Relaxed crystal structures

MoRe2Se4 (P-1), relaxed in r2SCAN+rVV10:
{"group": "P-1", "cell": {"a": 6.679, "b": 6.675, "c": 6.672, "alpha": 93.49, "beta": 93.35, "gamma": 94.29}, "sites": [["Mo", "2i", 0.2359, 0.4122, 0.5455], ["Re", "2i", 0.415, 0.5504, 0.2385], ["Re", "2i", 0.5436, 0.2384, 0.4105], ["Se", "2i", 0.3712, 0.1201, 0.7284], ["Se", "2i", 0.1315, 0.7368, 0.3724], ["Se", "2i", 0.7282, 0.3735, 0.1214], ["Se", "2i", 0.2141, 0.2147, 0.2062]]}

Re4Se3S5 (P1), relaxed in r2SCAN+rVV10:
{"group": "P1", "cell": {"a": 6.459, "b": 6.61, "c": 6.52, "alpha": 90.6, "beta": 104.63, "gamma": 118.76}, "sites": [["Re", "1a", 0.4895, 0.2934, 0.4973], ["Re", "1a", 0.5121, 0.7082, 0.5021], ["Re", "1a", 0.0663, 0.3179, 0.4917], ["Re", "1a", 0.9392, 0.6878, 0.5077], ["S", "1a", 0.7416, 0.6078, 0.7789], ["S", "1a", 0.2621, 0.3952, 0.2199], ["S", "1a", 0.2692, 0.6499, 0.7462], ["S", "1a", 0.7368, 0.3574, 0.2554], ["S", "1a", 0.2196, 0.1047, 0.7074], ["Se", "1a", 0.7736, 0.8969, 0.2635], ["Se", "1a", 0.7547, 0.1306, 0.7094], ["Se", "1a", 0.2492, 0.8717, 0.288]]}
